Relaxed crystal structures

Pd3Te2 (Ia-3d), relaxed in r2SCAN:
{"group": "Ia-3d", "cell": {"a": 9.602}, "sites": [["Pd", "24c", 0.125, 0, 0.25], ["Te", "16a", 0, 0, 0]]}

Pd2Te (P-62m), relaxed in r2SCAN:
{"group": "P-62m", "cell": {"a": 7.344, "c": 3.559}, "sites": [["Pd", "3f", 0.2871, 0, 0], ["Pd", "3g", 0.6179, 0, 0.5], ["Te", "2c", "1/3", "2/3", 0], ["Te", "1b", 0, 0, 0.5]]}
